Relaxed structures: P6/mmm HfB2(11-20) on Cmc21 Bi2GeO5(100)

3 cells of HfB2(11-20) on 2 of Bi2GeO5(100), with [1-100] along [010]; the film is strained by +2.7% and +1.1% in the plane and −0.4% along its normal. The learned potential PET-MAD placed the film on the substrate, for up to three pairs of terminations. DFT then relaxed up to 6 Å on each side of the interface, with the rest of the substrate held and the rest of the film rigid, and the same atoms of each slab alone.

The interface (48 B, 24 Bi, 12 Ge, 24 Hf and 60 O atoms), relaxed in r2SCAN+rVV10:
168
Lattice="0 5.4836 0 -10.712 0 0 0 0 50.4" pbc="T T F"
O -6.224 0.635 7.313
O -0.868 0.635 7.313
O -8.902 4.865 7.311
O -3.546 4.865 7.311
Bi -8.064 1.027 8.205
Bi -2.708 1.027 8.205
Bi -5.386 4.469 8.2
Bi -0.03 4.469 8.2
O -9.979 0.476 9.692
O -4.623 0.476 9.692
O -7.3 5.013 9.69
O -1.944 5.013 9.69
O -6.765 2.351 10.524
O -1.409 2.351 10.524
O -9.443 3.139 10.522
O -4.087 3.139 10.522
Ge -10.486 1.696 10.811
Ge -5.13 1.696 10.811
Ge -7.808 3.795 10.809
Ge -2.452 3.795 10.809
O -10.35 1.156 12.458
O -4.994 1.156 12.458
O -7.672 4.335 12.456
O -2.316 4.335 12.456
Bi -8.017 1.226 13.456
Bi -2.661 1.226 13.456
Bi -10.695 4.258 13.456
Bi -5.339 4.258 13.456
O -6.573 0.052 14.726
O -1.217 0.052 14.726
O -9.251 5.431 14.726
O -3.895 5.431 14.726
O -9.251 2.69 14.756
O -3.895 2.69 14.756
O -6.573 2.794 14.756
O -1.217 2.794 14.756
Bi -10.695 1.516 16.026
Bi -5.339 1.516 16.026
Bi -8.017 3.968 16.026
Bi -2.661 3.968 16.026
O -7.582 1.806 17.139
O -2.226 1.806 17.139
O -10.26 3.678 17.139
O -4.904 3.678 17.139
O -9.58 0.492 18.659
O -4.224 0.492 18.659
Ge -7.868 1.027 18.659
Ge -2.512 1.027 18.659
Ge -10.546 4.457 18.659
Ge -5.19 4.457 18.659
O -6.902 4.992 18.659
O -1.546 4.992 18.659
O -7.582 1.806 20.179
O -2.226 1.806 20.179
O -10.26 3.678 20.179
O -4.904 3.678 20.179
Bi -10.695 1.516 21.292
Bi -5.339 1.516 21.292
Bi -8.017 3.968 21.292
Bi -2.661 3.968 21.292
O -6.573 0.052 22.591
O -1.217 0.052 22.591
O -9.251 2.69 22.562
O -3.895 2.69 22.562
O -6.573 2.794 22.562
O -1.217 2.794 22.562
O -9.251 5.431 22.591
O -3.895 5.431 22.591
Bi -8.017 1.226 23.861
Bi -2.661 1.226 23.861
Bi -10.695 4.258 23.861
Bi -5.339 4.258 23.861
O -2.274 4.415 24.739
O -7.778 4.426 24.805
O -10.258 1.216 25.105
O -4.76 0.79 25.154
O -6.873 2.227 26.279
O -4.21 3.245 26.417
Ge -7.711 3.798 26.425
Ge -2.54 3.911 26.369
Ge -5.19 1.736 26.538
Ge -10.456 1.951 26.658
O -1.37 2.654 26.817
O -9.397 3.397 26.927
O -6.783 4.816 27.458
O -2.479 5.125 27.59
O -10.263 1.01 28.12
O -4.994 1.285 28.213
Bi -4.911 4.689 28.63
Bi -0.456 4.716 28.874
Bi -7.92 0.801 29.896
O -9.277 4.598 29.988
O -6.456 4.718 30.09
Bi -2.514 2.337 30.424
O -4.215 5.433 31.145
O -0.737 5.443 31.117
Hf -9.585 4.489 32.05
Hf -6.056 4.513 32.084
B -0.661 0.903 32.241
B -4.265 2.631 32.246
B -0.71 2.637 32.232
Hf -2.495 4.63 32.152
B -7.867 0.944 32.254
B -4.312 0.885 32.254
B -7.845 2.696 32.313
Hf -9.615 1.788 33.705
Hf -6.07 1.785 33.7
Hf -2.479 1.795 33.729
B -4.252 3.617 33.718
B -0.699 3.62 33.702
B -7.84 5.422 33.723
B -0.687 5.428 33.749
B -7.833 3.624 33.762
B -4.272 5.427 33.773
B -7.84 0.868 35.298
B -4.267 0.867 35.306
B -0.696 0.868 35.296
B -7.839 2.703 35.321
B -4.268 2.699 35.304
B -0.696 2.7 35.3
Hf -9.616 4.52 35.315
Hf -6.06 4.519 35.32
Hf -2.478 4.519 35.327
Hf -9.62 1.782 36.872
Hf -6.055 1.782 36.872
Hf -2.48 1.78 36.878
B -7.837 3.607 36.87
B -4.266 3.609 36.857
B -0.694 3.609 36.855
B -7.838 5.439 36.862
B -4.269 5.439 36.865
B -0.691 5.439 36.862
B -7.837 0.868 38.42
B -4.266 0.868 38.42
B -0.695 0.868 38.42
B -7.837 2.699 38.42
B -4.266 2.699 38.42
B -0.695 2.699 38.42
Hf -9.622 4.524 38.42
Hf -6.051 4.524 38.42
Hf -2.481 4.524 38.42
Hf -9.623 1.784 39.988
Hf -6.052 1.784 39.988
Hf -2.481 1.784 39.988
B -7.835 3.608 39.967
B -4.264 3.608 39.967
B -0.694 3.608 39.967
B -7.835 5.441 39.967
B -4.265 5.441 39.967
B -0.694 5.441 39.967
B -7.836 0.871 41.537
B -4.266 0.871 41.537
B -0.695 0.871 41.537
B -7.835 2.694 41.534
B -4.264 2.694 41.534
B -0.693 2.694 41.534
Hf -9.621 4.524 41.555
Hf -6.05 4.524 41.555
Hf -2.479 4.524 41.555
B -7.834 3.65 43.029
B -4.263 3.65 43.029
B -0.693 3.65 43.029
B -7.836 5.392 43.027
B -4.266 5.392 43.027
B -0.695 5.392 43.027
Hf -9.622 1.782 43.095
Hf -6.052 1.782 43.095
Hf -2.481 1.782 43.095

The strained slab of P6/mmm HfB2(11-20) alone (48 B and 24 Hf atoms), relaxed in r2SCAN+rVV10:
72
Lattice="0 5.4836 0 -10.712 0 0 0 0 24" pbc="T T F"
Hf -9.607 4.541 6.524
Hf -6.039 4.541 6.524
Hf -2.466 4.541 6.524
B -7.823 0.943 6.622
B -4.252 0.944 6.622
B -0.682 0.944 6.622
B -7.823 2.654 6.623
B -4.252 2.653 6.623
B -0.682 2.653 6.623
Hf -9.608 1.799 8.068
Hf -6.038 1.799 8.068
Hf -2.467 1.799 8.068
B -7.823 3.64 8.081
B -4.253 3.64 8.08
B -0.681 3.64 8.081
B -7.823 5.441 8.081
B -4.253 5.441 8.08
B -0.681 5.441 8.08
B -7.823 0.882 9.664
B -4.252 0.882 9.664
B -0.682 0.882 9.664
B -7.823 2.715 9.664
B -4.252 2.715 9.663
B -0.682 2.715 9.664
Hf -9.608 4.54 9.676
Hf -6.038 4.54 9.676
Hf -2.467 4.54 9.676
Hf -9.608 1.799 11.232
Hf -6.038 1.799 11.232
Hf -2.467 1.799 11.232
B -7.823 3.625 11.219
B -4.252 3.625 11.219
B -0.682 3.625 11.219
B -7.823 5.456 11.22
B -4.252 5.456 11.219
B -0.682 5.456 11.219
B -7.823 0.883 12.777
B -4.252 0.883 12.777
B -0.682 0.883 12.777
B -7.823 2.714 12.777
B -4.252 2.714 12.777
B -0.682 2.714 12.777
Hf -9.608 4.54 12.776
Hf -6.038 4.54 12.776
Hf -2.467 4.54 12.776
Hf -9.609 1.8 14.344
Hf -6.038 1.8 14.344
Hf -2.468 1.8 14.344
B -7.821 3.624 14.323
B -4.251 3.624 14.323
B -0.68 3.624 14.323
B -7.822 5.457 14.323
B -4.251 5.457 14.323
B -0.681 5.457 14.323
B -7.823 0.886 15.894
B -4.252 0.886 15.894
B -0.681 0.886 15.894
B -7.821 2.71 15.891
B -4.25 2.71 15.891
B -0.68 2.71 15.891
Hf -9.607 4.54 15.912
Hf -6.036 4.54 15.912
Hf -2.466 4.54 15.912
B -7.821 3.666 17.386
B -4.25 3.666 17.386
B -0.679 3.666 17.386
B -7.823 5.408 17.383
B -4.252 5.408 17.383
B -0.682 5.408 17.383
Hf -9.609 1.797 17.451
Hf -6.038 1.797 17.451
Hf -2.467 1.797 17.451
